Relaxed crystal structures

TiV2O7 (C2/c), relaxed in r2SCAN+U:
{"group": "C2/c", "cell": {"a": 8.51, "b": 10.148, "c": 8.816, "beta": 108.09}, "sites": [["Ti", "4e", 0, 0.1627, 0.25], ["V", "8f", 0.1525, 0.1405, 0.6804], ["O", "4e", 0, 0.7832, 0.25], ["O", "8f", 0.096, 0.1538, 0.4801], ["O", "8f", 0.1563, 0.0177, 0.2333], ["O", "8f", 0.1584, 0.2888, 0.2343]]}

TiV2O7 (P-1), relaxed in r2SCAN+U:
{"group": "P-1", "cell": {"a": 6.611, "b": 6.63, "c": 8.805, "alpha": 100.7, "beta": 102.34, "gamma": 100.1}, "sites": [["Ti", "2i", 0.8439, 0.1689, 0.246], ["V", "2i", 0.01, 0.2867, 0.6773], ["V", "2i", 0.7005, 0.9857, 0.8161], ["O", "2i", 0.2283, 0.7955, 0.2668], ["O", "2i", 0.9552, 0.2466, 0.4767], ["O", "2i", 0.7468, 0.0703, 0.0158], ["O", "2i", 0.1427, 0.1774, 0.2265], ["O", "2i", 0.8288, 0.865, 0.2595], ["O", "2i", 0.8771, 0.4541, 0.2341], ["O", "2i", 0.5599, 0.1373, 0.2659]]}

Ti4V2O11 (P-1), relaxed in r2SCAN+U:
{"group": "P-1", "cell": {"a": 5.585, "b": 7.084, "c": 9.65, "alpha": 89.59, "beta": 99.89, "gamma": 108.57}, "sites": [["Ti", "2i", 0.231, 0.1442, 0.0857], ["Ti", "2i", 0.2279, 0.6342, 0.09], ["V", "2i", 0.6961, 0.4281, 0.2639], ["Ti", "2i", 0.6886, 0.9324, 0.2576], ["V", "2i", 0.1753, 0.6952, 0.4389], ["Ti", "2i", 0.1923, 0.2028, 0.4385], ["O", "2i", 0.0944, 0.8606, 0.0269], ["O", "2i", 0.5905, 0.8013, 0.0773], ["O", "2i", 0.8835, 0.4802, 0.1058], ["O", "2i", 0.3559, 0.42, 0.1458], ["O", "2i", 0.5563, 0.1394, 0.201], ["O", "2i", 0.052, 0.0768, 0.2565], ["O", "2i", 0.3417, 0.76, 0.2797], ["O", "2i", 0.8116, 0.7091, 0.3561], ["O", "2i", 0.0177, 0.4036, 0.394], ["O", "2i", 0.5202, 0.3299, 0.4284], ["O", "2i", 0.7818, 0.038, 0.4653]]}

TiV2O7 (Pbca), relaxed in r2SCAN+U:
{"group": "Pbca", "cell": {"a": 8.586, "b": 8.637, "c": 17.231}, "sites": [["Ti", "8c", -0.0008, 0.8159, 0.8729], ["V", "8c", 0.8815, 0.1991, 0.9338], ["V", "8c", 0.1186, 0.4374, 0.8171], ["O", "8c", 0.0017, 0.3236, 0.8786], ["O", "8c", 0.0651, 0.6255, 0.8258], ["O", "8c", 0.9332, 0.0153, 0.9175], ["O", "8c", 0.9046, 0.8789, 0.7753], ["O", "8c", 0.0966, 0.7593, 0.971], ["O", "8c", 0.8065, 0.7247, 0.9071], ["O", "8c", 0.1937, 0.9168, 0.8427]]}

TiV2O7 (Pna21), relaxed in r2SCAN+U:
{"group": "Pna2_1", "cell": {"a": 15.318, "b": 5.092, "c": 7.931}, "sites": [["Ti", "4a", 0.1182, 0.1223, 0.25], ["V", "4a", 0.191, 0.6225, 0.5057], ["V", "4a", 0.9987, 0.5965, 0.0818], ["O", "4a", 0.0663, 0.3369, 0.0684], ["O", "4a", 0.0444, 0.8339, 0.2075], ["O", "4a", 0.9805, 0.7209, 0.8903], ["O", "4a", 0.8925, 0.488, 0.1417], ["O", "4a", 0.1843, 0.4372, 0.3342], ["O", "4a", 0.1714, 0.9371, 0.4452], ["O", "4a", 0.2107, 0.0589, 0.1041]]}

TiV2O7 (P21/c), relaxed in r2SCAN+U:
{"group": "P2_1/c", "cell": {"a": 5.149, "b": 7.466, "c": 23.926, "beta": 94.27}, "sites": [["Ti", "2a", 0, 0, 0], ["Ti", "4e", 0.3969, 0.4826, 0.8304], ["V", "4e", 0.9074, 0.7618, 0.8696], ["V", "4e", 0.9091, 0.3169, 0.7533], ["V", "4e", 0.4726, 0.2971, 0.9613], ["O", "2d", 0.5, 0.5, 0], ["O", "4e", 0.1697, 0.29, 0.8003], ["O", "4e", 0.666, 0.4323, 0.7822], ["O", "4e", 0.7919, 0.1152, 0.7351], ["O", "4e", 0.994, 0.3923, 0.6862], ["O", "4e", 0.1095, 0.5845, 0.874], ["O", "4e", 0.5938, 0.6937, 0.8557], ["O", "4e", 0.5209, 0.3425, 0.8925], ["O", "4e", -0.0694, 0.8888, 0.9286], ["O", "4e", 0.6902, 0.1478, 0.9878], ["O", "4e", 0.182, 0.1999, 0.9656]]}

TiV2O7 (P21/c), relaxed in r2SCAN+U:
{"group": "P2_1/c", "cell": {"a": 6.569, "b": 16.477, "c": 6.629, "beta": 100.46}, "sites": [["Ti", "4e", 0.7637, 0.119, 0.116], ["V", "4e", 0.8671, 0.1645, 0.6377], ["V", "4e", 0.2406, 0.0953, 0.9682], ["O", "4e", 0.1332, 0.1502, 0.7434], ["O", "4e", 0.07, 0.1025, 0.1256], ["O", "4e", 0.7369, 0.1227, 0.8051], ["O", "4e", 0.8057, 0.1172, 0.4048], ["O", "4e", 0.4737, 0.1353, 0.0808], ["O", "4e", 0.7308, 0.0028, 0.0945], ["O", "4e", 0.8199, 0.2352, 0.1114]]}

Ti6O11 (P-1), relaxed in r2SCAN+U:
{"group": "P-1", "cell": {"a": 5.607, "b": 7.136, "c": 9.739, "alpha": 89.79, "beta": 100.65, "gamma": 108.47}, "sites": [["Ti", "2i", 0.2286, 0.1466, 0.0838], ["Ti", "2i", 0.2353, 0.6436, 0.0862], ["Ti", "2i", 0.7043, 0.4345, 0.2575], ["Ti", "2i", 0.6842, 0.9335, 0.2554], ["Ti", "2i", 0.1783, 0.6967, 0.4328], ["Ti", "2i", 0.1894, 0.1976, 0.4363], ["O", "2i", 0.0972, 0.8624, 0.0256], ["O", "2i", 0.6091, 0.8028, 0.077], ["O", "2i", 0.8772, 0.4845, 0.1129], ["O", "2i", 0.3669, 0.4193, 0.1523], ["O", "2i", 0.5608, 0.1422, 0.2001], ["O", "2i", 0.0539, 0.0755, 0.2568], ["O", "2i", 0.3547, 0.768, 0.2859], ["O", "2i", 0.8115, 0.7015, 0.3554], ["O", "2i", 0.0053, 0.3975, 0.3921], ["O", "2i", 0.5193, 0.3263, 0.4301], ["O", "2i", 0.7859, 0.0351, 0.4642]]}
